Relaxed surfaces of Zr2RhCu (Fm-3m)

Miller indices refer to the conventional cell with roughly a = 6.5 Å. A slab's termination, or an adsorbate's site, needn't be the most stable one. Unless it was free, the lattice is the bulk crystal's, which may come from another functional.

A (110) slab (4 Cu, 4 Rh and 8 Zr atoms), relaxed in r2SCAN with the first 8 atoms held:
16
Lattice="4.6293 0 0 0 6.5468 0 0 0 21.9439" pbc="T T F"
Cu 2.315 0 9.815
Zr 0 1.637 9.815
Rh 2.315 3.273 9.815
Zr 0 4.91 9.815
Rh 0 0 12.129
Zr 2.315 1.637 12.129
Cu 0 3.273 12.129
Zr 2.315 4.91 12.129
Zr 2.315 1.592 7.485
Zr 2.315 4.955 7.485
Cu 0 3.273 7.623
Rh 0 0 7.787
Rh 2.315 3.273 14.157
Cu 2.315 0 14.32
Zr 0 1.681 14.459
Zr 0 4.865 14.459

A (110) slab (4 Cu, 4 Rh and 8 Zr atoms), relaxed in r2SCAN with the first 8 atoms held:
16
Lattice="4.6293 0 0 0 6.5468 0 0 0 21.9439" pbc="T T F"
Zr 2.315 1.592 6.235
Zr 2.315 4.955 6.235
Cu 0 3.273 6.373
Rh 0 0 6.537
Cu 2.315 0 8.565
Zr 0 1.637 8.565
Rh 2.315 3.273 8.565
Zr 0 4.91 8.565
Zr 2.315 1.626 10.885
Zr 2.315 4.921 10.885
Cu 0 3.273 11.081
Rh 0 0 11.246
Rh 2.315 3.273 12.918
Cu 2.315 0 13.098
Zr 0 1.669 13.326
Zr 0 4.878 13.326

A (110) slab with H2O added as an adsorbate (8 Cu, 2 H, 1 O, 8 Rh and 16 Zr atoms), relaxed in r2SCAN with the first 16 atoms held:
35
Lattice="4.6293 6.5468 0 -4.6293 6.5468 0 0 0 21.9439" pbc="T T F"
Zr -2.315 4.955 6.235
Zr 2.315 4.955 6.235
Zr -2.315 8.139 6.235
Zr 2.315 8.139 6.235
Cu 0 3.273 6.373
Cu 0 9.82 6.373
Rh 0 0 6.537
Rh 0 6.547 6.537
Zr 0 1.637 8.565
Rh -2.315 3.273 8.565
Rh 2.315 3.273 8.565
Zr 0 4.91 8.565
Cu -2.315 6.547 8.565
Cu 2.315 6.547 8.565
Zr 0 8.183 8.565
Zr 0 11.457 8.565
Zr -2.299 4.909 10.892
Zr 2.299 4.904 10.884
Zr -2.326 8.181 10.864
Zr 2.325 8.17 10.869
Cu 0.008 9.881 11.042
Cu -0.009 3.369 11.111
Rh -0.008 6.517 11.116
Rh 0.005 12.992 11.174
Rh 2.294 3.255 12.915
Rh 2.314 9.775 12.921
Cu 2.302 6.523 13.077
Cu -2.319 6.553 13.078
Zr 0.002 8.184 13.248
Zr 0.006 1.624 13.253
Zr -0.002 11.385 13.315
Zr 0.004 4.856 13.442
H -1.396 4.095 15.523
O -0.782 4.85 15.629
H -1.372 5.627 15.599

A (110) slab with H2O added as an adsorbate (8 Cu, 2 H, 1 O, 8 Rh and 16 Zr atoms), relaxed in r2SCAN with the first 16 atoms held:
35
Lattice="4.6293 6.5468 0 -4.6293 6.5468 0 0 0 21.9439" pbc="T T F"
Zr -2.315 4.955 6.235
Zr 2.315 4.955 6.235
Zr -2.315 8.139 6.235
Zr 2.315 8.139 6.235
Cu 0 3.273 6.373
Cu 0 9.82 6.373
Rh 0 0 6.537
Rh 0 6.547 6.537
Zr 0 1.637 8.565
Rh -2.315 3.273 8.565
Rh 2.315 3.273 8.565
Zr 0 4.91 8.565
Cu -2.315 6.547 8.565
Cu 2.315 6.547 8.565
Zr 0 8.183 8.565
Zr 0 11.457 8.565
Zr -2.333 4.924 10.888
Zr 2.306 4.918 10.888
Zr -2.32 8.171 10.889
Zr 2.292 8.166 10.89
Cu -0.021 9.823 11.046
Cu -0.029 3.274 11.088
Rh -0.018 0.057 11.19
Rh -0.016 6.478 11.206
Rh -2.252 9.819 12.894
Rh 2.155 9.82 12.882
Cu -2.326 6.527 13.11
Cu 2.302 6.554 13.11
Zr 0.007 1.675 13.35
Zr -0.018 8.193 13.313
Zr -0.018 11.441 13.312
Zr 0.007 4.86 13.358
H -1.352 3.257 15.286
O -0.363 3.254 15.255
H 0.021 3.234 16.145

A (110) slab with NH3 added as an adsorbate (8 Cu, 3 H, 1 N, 8 Rh and 16 Zr atoms), relaxed in r2SCAN with the first 16 atoms held:
36
Lattice="4.6293 6.5468 0 -4.6293 6.5468 0 0 0 21.9439" pbc="T T F"
Zr -2.315 4.955 6.235
Zr 2.315 4.955 6.235
Zr -2.315 8.139 6.235
Zr 2.315 8.139 6.235
Cu 0 3.273 6.373
Cu 0 9.82 6.373
Rh 0 0 6.537
Rh 0 6.547 6.537
Zr 0 1.637 8.565
Rh -2.315 3.273 8.565
Rh 2.315 3.273 8.565
Zr 0 4.91 8.565
Cu -2.315 6.547 8.565
Cu 2.315 6.547 8.565
Zr 0 8.183 8.565
Zr 0 11.457 8.565
Zr -2.345 4.91 10.892
Zr 2.349 4.91 10.892
Zr 2.397 8.15 10.872
Zr -2.393 8.15 10.872
Rh 0.003 6.546 10.993
Cu 0.002 3.378 11.12
Cu 0.003 9.799 11.054
Rh 0.001 12.99 11.471
Rh -2.336 9.784 12.924
Rh 2.339 9.783 12.923
Cu -2.322 6.516 13.117
Cu 2.325 6.515 13.118
Zr 0.003 8.122 13.207
Zr 0.002 1.667 13.346
Zr 0.002 4.876 13.442
Zr 0.002 11.306 13.398
N -0.007 4.979 15.814
H 0.845 5.439 16.118
H -0.804 5.541 16.099
H -0.071 4.077 16.272

A (110) slab (8 Cu, 8 Rh and 16 Zr atoms), relaxed in r2SCAN with the first 16 atoms held:
32
Lattice="4.6293 6.5468 0 -4.6293 6.5468 0 0 0 21.9439" pbc="T T F"
Zr -2.315 4.955 6.235
Zr 2.315 4.955 6.235
Zr -2.315 8.139 6.235
Zr 2.315 8.139 6.235
Cu 0 3.273 6.373
Cu 0 9.82 6.373
Rh 0 0 6.537
Rh 0 6.547 6.537
Zr 0 1.637 8.565
Rh -2.315 3.273 8.565
Rh 2.315 3.273 8.565
Zr 0 4.91 8.565
Cu -2.315 6.547 8.565
Cu 2.315 6.547 8.565
Zr 0 8.183 8.565
Zr 0 11.457 8.565
Zr -2.388 4.929 10.882
Zr 2.389 4.928 10.881
Zr -2.396 8.162 10.88
Zr 2.397 8.161 10.879
Cu 0.001 3.391 11.064
Rh 0.001 6.528 11.066
Cu 0.001 9.754 11.074
Rh 0.001 13.078 11.514
Rh -2.313 9.816 12.914
Rh 2.313 9.815 12.913
Cu -2.324 6.541 13.113
Cu 2.325 6.541 13.113
Zr 0 4.927 13.291
Zr 0.001 8.154 13.265
Zr 0 1.742 13.389
Zr 0 11.348 13.401
